Relaxed structures from a DFT study of SiH3OC(CH3)(CHC(CH3)(O)) adsorbed on Ni/Si-terminated NiSi(111)

They can include metastable forms and reference structures, such as a clean host or a free molecule. Learned potentials proposed many of the starting structures, and made any amorphous part.

A slab (C5H10Ni42O2Si49), relaxed in rev-vdW-DF2 with the first 51 atoms held:
108
Lattice="12.2077 0 0 -3.6401 9.4845 0 0 0 25" pbc="T T F"
Si 10.925 0.632 6
Si 5.643 3.794 6
Si 0.36 6.955 6
Ni 10.224 2.833 6.214
Ni 4.942 5.995 6.214
Ni -0.341 9.156 6.214
Si 5.426 0.475 6.349
Si 0.144 3.637 6.349
Si 7.069 6.798 6.349
Si 1.746 1.488 6.425
Si 8.671 4.65 6.425
Si 3.389 7.811 6.425
Ni 3.874 2.291 6.56
Ni -1.409 5.453 6.56
Ni 5.516 8.614 6.56
Si 8.455 1.331 6.774
Si 3.172 4.492 6.774
Si -2.11 7.654 6.774
Ni 6.365 2.25 7.511
Ni 1.083 5.412 7.511
Ni 8.008 8.573 7.511
Ni -0.119 1.743 7.78
Ni 6.806 4.905 7.78
Ni 1.523 8.066 7.78
Si 9.998 2.662 8.517
Si 4.716 5.824 8.517
Si -0.567 8.985 8.517
Ni 2.372 1.702 8.731
Ni 9.297 4.863 8.731
Ni 4.015 8.025 8.731
Si 6.102 0.357 8.942
Si 4.499 2.505 8.866
Si 0.82 3.518 8.942
Si -0.783 5.667 8.866
Si 7.745 6.68 8.942
Si 6.142 8.828 8.866
Ni 8.229 1.16 9.077
Ni 2.947 4.321 9.077
Ni -2.336 7.483 9.077
Si 0.603 0.2 9.291
Si 7.528 3.361 9.291
Si 2.246 6.522 9.291
Ni 10.721 1.119 10.028
Ni 5.438 4.28 10.028
Ni 0.156 7.441 10.028
Ni 4.236 0.612 10.296
Ni -1.046 3.773 10.296
Ni 5.879 6.934 10.296
Si 2.147 1.531 11.033
Si 9.072 4.692 11.033
Si 3.789 7.854 11.033
Ni 6.706 0.561 11.24
Ni 8.371 6.886 11.217
Ni 1.425 3.722 11.262
Si 8.859 1.347 11.417
Si 3.576 4.505 11.408
Si -0.131 5.544 11.417
Si -1.707 7.7 11.401
Si 5.165 2.386 11.459
Ni 2.036 6.311 11.537
Si 6.809 8.685 11.511
Ni -3.263 9.481 11.537
Ni 7.305 3.176 11.578
Si -0.342 2.215 11.814
Si 6.625 5.396 11.793
Si 1.323 8.527 11.842
Ni 4.514 6.301 12.509
Ni 9.747 3.154 12.555
Ni -0.845 9.428 12.725
Ni 3.265 2.641 12.846
Ni -1.994 5.81 12.835
Ni 4.917 8.945 12.867
Si 6.531 0.341 13.599
Ni 0.5 5.675 13.58
Si 8.212 6.661 13.634
Ni 5.713 2.561 13.681
Si 1.249 3.425 13.659
Ni 7.357 8.893 13.747
Si 0.846 0.322 13.819
Si 2.628 6.364 13.884
Si 9.437 1.26 14.047
Ni -0.615 1.99 14.04
Si 7.845 3.236 13.954
Si 4.232 4.424 14.026
Ni 6.434 5.05 13.985
Si -1.054 7.487 14.055
Ni 1.206 8.205 14.111
Si 4.136 1.032 14.237
Si -1.101 4.192 14.202
Si 5.838 7.243 14.254
O 3.907 0.825 15.918
C -1.068 7.526 16.018
C 0.403 7.891 16.172
C 0.984 9.152 16.218
H 6.513 0.701 16.407
O -1.297 6.164 16.424
H 1.044 7.084 16.54
H -1.924 9.476 16.479
H -3.064 8.101 16.595
C -2.029 8.425 16.778
C 2.284 9.41 16.921
H 2.884 8.495 17.014
H 0.749 4.917 17.475
Si -0.661 5.346 17.728
H 5.696 0.308 17.931
H -1.533 4.155 17.892
H -1.821 8.362 17.86
H -0.681 6.203 18.953

A slab (C5H10Ni42O2Si49), relaxed in rev-vdW-DF2 with the first 51 atoms held:
108
Lattice="12.2077 0 0 -3.6401 9.4845 0 0 0 25" pbc="T T F"
Si 10.925 0.632 6
Si 5.643 3.794 6
Si 0.36 6.955 6
Ni 10.224 2.833 6.214
Ni 4.942 5.995 6.214
Ni -0.341 9.156 6.214
Si 5.426 0.475 6.349
Si 0.144 3.637 6.349
Si 7.069 6.798 6.349
Si 1.746 1.488 6.425
Si 8.671 4.65 6.425
Si 3.389 7.811 6.425
Ni 3.874 2.291 6.56
Ni -1.409 5.453 6.56
Ni 5.516 8.614 6.56
Si 8.455 1.331 6.774
Si 3.172 4.492 6.774
Si -2.11 7.654 6.774
Ni 6.365 2.25 7.511
Ni 1.083 5.412 7.511
Ni 8.008 8.573 7.511
Ni -0.119 1.743 7.78
Ni 6.806 4.905 7.78
Ni 1.523 8.066 7.78
Si 9.998 2.662 8.517
Si 4.716 5.824 8.517
Si -0.567 8.985 8.517
Ni 2.372 1.702 8.731
Ni 9.297 4.863 8.731
Ni 4.015 8.025 8.731
Si 6.102 0.357 8.942
Si 4.499 2.505 8.866
Si 0.82 3.518 8.942
Si -0.783 5.667 8.866
Si 7.745 6.68 8.942
Si 6.142 8.828 8.866
Ni 8.229 1.16 9.077
Ni 2.947 4.321 9.077
Ni -2.336 7.483 9.077
Si 0.603 0.2 9.291
Si 7.528 3.361 9.291
Si 2.246 6.522 9.291
Ni 10.721 1.119 10.028
Ni 5.438 4.28 10.028
Ni 0.156 7.441 10.028
Ni 4.236 0.612 10.296
Ni -1.046 3.773 10.296
Ni 5.879 6.934 10.296
Si 2.147 1.531 11.033
Si 9.072 4.692 11.033
Si 3.789 7.854 11.033
Ni 6.715 0.549 11.24
Ni 1.446 3.725 11.215
Ni 8.36 6.897 11.237
Si 8.854 1.346 11.412
Si 3.574 4.521 11.411
Si -1.701 7.67 11.418
Si 5.162 2.371 11.469
Si -0.106 5.525 11.511
Ni 2.031 6.322 11.546
Si 6.81 8.706 11.468
Ni 0.38 0.014 11.582
Ni 7.314 3.169 11.576
Si 6.627 5.389 11.736
Si -0.305 2.234 11.79
Si 1.294 8.543 11.801
Ni 9.786 3.135 12.535
Ni -0.822 9.476 12.558
Ni 4.429 6.255 12.709
Ni 4.914 8.927 12.842
Ni 3.299 2.659 12.877
Ni -1.996 5.779 12.865
Si 6.53 0.256 13.634
Si 1.283 3.485 13.617
Si 8.177 6.632 13.64
Ni 5.766 2.501 13.678
Ni 0.473 5.737 13.743
Ni 7.354 8.839 13.685
Ni 6.53 4.967 13.878
Si 2.54 6.704 13.866
Si 0.91 0.063 13.955
Si 9.521 1.21 14.01
Ni -0.497 1.878 13.976
Si 7.9 3.128 13.957
Si -1.129 7.573 14.047
Ni 1.019 8.306 14.01
Si 4.345 4.306 14.109
Si 4.165 1.003 14.244
Si -1.065 4.084 14.241
Si 5.8 7.24 14.265
O 3.953 4.511 15.764
C 5.3 7.255 16.182
H 1.361 4.721 16.308
C 3.337 5.566 16.357
C 3.886 6.815 16.428
O 5.505 8.625 16.568
H 6.924 0.519 16.68
H 6.233 5.345 16.69
H 7.324 6.759 16.795
H 3.227 7.561 16.881
C 2.044 5.216 17.018
C 6.299 6.404 16.979
Si 8.197 0.211 17.406
H 1.546 6.101 17.434
H 9.033 1.434 17.527
H 2.245 4.5 17.831
H 6.079 6.494 18.055
H 4.202 9.165 18.759

A slab (C5H10Ni42O2Si49), relaxed in rev-vdW-DF2 with the first 51 atoms held:
108
Lattice="12.2077 0 0 -3.6401 9.4845 0 0 0 25" pbc="T T F"
Si 10.925 0.632 6
Si 5.643 3.794 6
Si 0.36 6.955 6
Ni 10.224 2.833 6.214
Ni 4.942 5.995 6.214
Ni -0.341 9.156 6.214
Si 5.426 0.475 6.349
Si 0.144 3.637 6.349
Si 7.069 6.798 6.349
Si 1.746 1.488 6.425
Si 8.671 4.65 6.425
Si 3.389 7.811 6.425
Ni 3.874 2.291 6.56
Ni -1.409 5.453 6.56
Ni 5.516 8.614 6.56
Si 8.455 1.331 6.774
Si 3.172 4.492 6.774
Si -2.11 7.654 6.774
Ni 6.365 2.25 7.511
Ni 1.083 5.412 7.511
Ni 8.008 8.573 7.511
Ni -0.119 1.743 7.78
Ni 6.806 4.905 7.78
Ni 1.523 8.066 7.78
Si 9.998 2.662 8.517
Si 4.716 5.824 8.517
Si -0.567 8.985 8.517
Ni 2.372 1.702 8.731
Ni 9.297 4.863 8.731
Ni 4.015 8.025 8.731
Si 6.102 0.357 8.942
Si 4.499 2.505 8.866
Si 0.82 3.518 8.942
Si -0.783 5.667 8.866
Si 7.745 6.68 8.942
Si 6.142 8.828 8.866
Ni 8.229 1.16 9.077
Ni 2.947 4.321 9.077
Ni -2.336 7.483 9.077
Si 0.603 0.2 9.291
Si 7.528 3.361 9.291
Si 2.246 6.522 9.291
Ni 10.721 1.119 10.028
Ni 5.438 4.28 10.028
Ni 0.156 7.441 10.028
Ni 4.236 0.612 10.296
Ni -1.046 3.773 10.296
Ni 5.879 6.934 10.296
Si 2.147 1.531 11.033
Si 9.072 4.692 11.033
Si 3.789 7.854 11.033
Ni 6.741 0.566 11.207
Ni 8.362 6.886 11.219
Ni 1.411 3.731 11.297
Si 8.879 1.364 11.428
Si 3.572 4.494 11.421
Si -0.114 5.553 11.412
Si -1.714 7.695 11.397
Ni 0.383 0 11.545
Si 5.168 2.366 11.505
Si 6.819 8.691 11.487
Ni 7.309 3.17 11.571
Ni 2.041 6.337 11.569
Si -0.342 2.211 11.798
Si 6.617 5.388 11.79
Si 1.336 8.562 11.768
Ni 4.503 6.298 12.533
Ni 9.752 3.161 12.625
Ni -0.87 9.427 12.693
Ni -1.986 5.802 12.778
Ni 3.263 2.606 12.872
Ni 4.944 8.942 12.853
Si 6.567 0.326 13.6
Ni 0.497 5.663 13.601
Ni 5.699 2.543 13.735
Si 1.212 3.414 13.69
Si 8.25 6.618 13.676
Ni 7.4 8.876 13.712
Si 7.819 3.247 13.923
Si 2.606 6.352 13.94
Ni 1.212 8.179 13.933
Si 0.902 0.253 13.965
Si 9.466 1.239 14.043
Ni -0.585 1.961 14.01
Si 4.21 4.408 14.025
Ni 6.41 5.05 13.977
Si -0.972 7.436 14.032
Si 5.876 7.248 14.226
Si 4.221 0.9 14.267
Si -1.172 4.26 14.292
O -1.63 4.629 15.896
C -1.655 7.687 15.883
O -2.215 9.091 15.874
C 9.471 6.73 16.291
C 9.55 5.375 16.393
H 8.222 3.691 16.582
H 0.265 8.404 16.627
H 8.578 7.172 16.743
H -0.005 6.651 16.787
C -0.486 7.637 16.868
H 0.78 1.811 16.962
Si 0.615 0.354 17.186
C 8.549 4.57 17.159
H 7.749 9.445 17.212
H 7.666 5.166 17.424
H -0.831 7.766 17.906
H 9.02 4.194 18.083
H -2.346 9.39 18.431

A slab (C5H10Ni42O2Si49), relaxed in rev-vdW-DF2 with the first 51 atoms held:
108
Lattice="12.2077 0 0 -3.6401 9.4845 0 0 0 25" pbc="T T F"
Si 10.925 0.632 6
Si 5.643 3.794 6
Si 0.36 6.955 6
Ni 10.224 2.833 6.214
Ni 4.942 5.995 6.214
Ni -0.341 9.156 6.214
Si 5.426 0.475 6.349
Si 0.144 3.637 6.349
Si 7.069 6.798 6.349
Si 1.746 1.488 6.425
Si 8.671 4.65 6.425
Si 3.389 7.811 6.425
Ni 3.874 2.291 6.56
Ni -1.409 5.453 6.56
Ni 5.516 8.614 6.56
Si 8.455 1.331 6.774
Si 3.172 4.492 6.774
Si -2.11 7.654 6.774
Ni 6.365 2.25 7.511
Ni 1.083 5.412 7.511
Ni 8.008 8.573 7.511
Ni -0.119 1.743 7.78
Ni 6.806 4.905 7.78
Ni 1.523 8.066 7.78
Si 9.998 2.662 8.517
Si 4.716 5.824 8.517
Si -0.567 8.985 8.517
Ni 2.372 1.702 8.731
Ni 9.297 4.863 8.731
Ni 4.015 8.025 8.731
Si 6.102 0.357 8.942
Si 4.499 2.505 8.866
Si 0.82 3.518 8.942
Si -0.783 5.667 8.866
Si 7.745 6.68 8.942
Si 6.142 8.828 8.866
Ni 8.229 1.16 9.077
Ni 2.947 4.321 9.077
Ni -2.336 7.483 9.077
Si 0.603 0.2 9.291
Si 7.528 3.361 9.291
Si 2.246 6.522 9.291
Ni 10.721 1.119 10.028
Ni 5.438 4.28 10.028
Ni 0.156 7.441 10.028
Ni 4.236 0.612 10.296
Ni -1.046 3.773 10.296
Ni 5.879 6.934 10.296
Si 2.147 1.531 11.033
Si 9.072 4.692 11.033
Si 3.789 7.854 11.033
Ni 6.72 0.577 11.243
Ni 1.44 3.712 11.23
Ni 8.366 6.89 11.214
Si 8.863 1.349 11.419
Si 3.577 4.518 11.41
Si -1.718 7.683 11.4
Si 5.171 2.383 11.466
Si -0.113 5.532 11.468
Si 6.825 8.687 11.517
Ni 0.391 0.015 11.566
Ni 7.303 3.176 11.586
Ni 2.033 6.334 11.581
Si 1.353 8.554 11.743
Si -0.352 2.23 11.787
Si 6.62 5.398 11.795
Ni 4.507 6.304 12.547
Ni 9.736 3.155 12.555
Ni -0.869 9.416 12.683
Ni 3.269 2.607 12.817
Ni -1.984 5.806 12.856
Ni 4.941 8.949 12.868
Si 1.245 3.421 13.612
Si 8.216 6.658 13.612
Si 6.524 0.291 13.651
Ni 5.698 2.507 13.696
Ni 0.49 5.657 13.687
Ni 7.442 8.921 13.749
Ni 1.228 8.137 13.894
Si 0.97 0.461 13.998
Ni -0.631 1.99 13.982
Si 7.825 3.229 13.957
Si 4.228 4.366 14.011
Ni 6.42 5.049 13.982
Si 2.619 6.314 13.955
Si -0.925 7.45 14.048
Si 9.439 1.258 14.056
Si 4.123 0.917 14.247
Si -1.126 4.163 14.246
Si 5.884 7.273 14.237
O -1.553 7.584 15.688
C 1.847 0.46 16.019
C 3.3 0.976 16.037
C -2.172 8.601 16.246
O 3.294 2.377 16.36
H 1.17 1.156 16.53
H 8.357 7.353 16.722
H 0.611 8.648 16.792
C 4.158 0.227 17.061
H 5.168 0.664 17.083
C 8.87 8.246 17.106
H 8.164 9.084 17.18
H 1.055 3.367 17.265
Si 2.515 3.222 17.558
H 3.169 4.556 17.567
H 3.72 0.3 18.07
H -2.97 8.019 18.123
H 2.657 2.553 18.889
